Relaxed structures from a DFT study of gaseous W(CO)5(OH2); name: aquapentacarbonyltungsten

They can include metastable forms and fragments. An ion may have rearranged or come apart. Learned potentials proposed many of the starting structures.

The neutral form of W(CO)5(OH2) (5 C, 2 H, 6 O and 1 W atoms, singlet), relaxed in ωB97X-D3(BJ):
14
pbc="F F F"
W 0.053 -0.02 -0.144
C 0.263 1.93 -0.785
O 0.416 2.99 -1.188
C 1.142 -0.596 -1.678
O 1.782 -0.933 -2.578
C 1.778 0.144 0.953
O 2.772 0.212 1.52
C -1.64 -0.217 -1.312
O -2.543 -0.344 -2.002
C -0.094 -1.988 0.417
O -0.137 -3.101 0.685
O -1.288 0.706 1.656
H -1.698 -0.015 2.149
H -0.807 1.232 2.307

The cation of W(CO)5(OH2) (5 C, 2 H, 6 O and 1 W atoms, charge +1, doublet), relaxed in ωB97X-D3(BJ):
14
pbc="F F F"
W 0.087 -0.046 -0.13
C 0.353 1.964 -0.681
O 0.528 3.038 -0.994
C 1.18 -0.616 -1.754
O 1.788 -0.93 -2.661
C 1.87 0.218 0.949
O 2.849 0.365 1.497
C -1.674 -0.322 -1.241
O -2.605 -0.496 -1.861
C -0.159 -2.066 0.393
O -0.287 -3.164 0.637
O -1.107 0.579 1.646
H -1.927 0.169 1.955
H -0.896 1.308 2.246
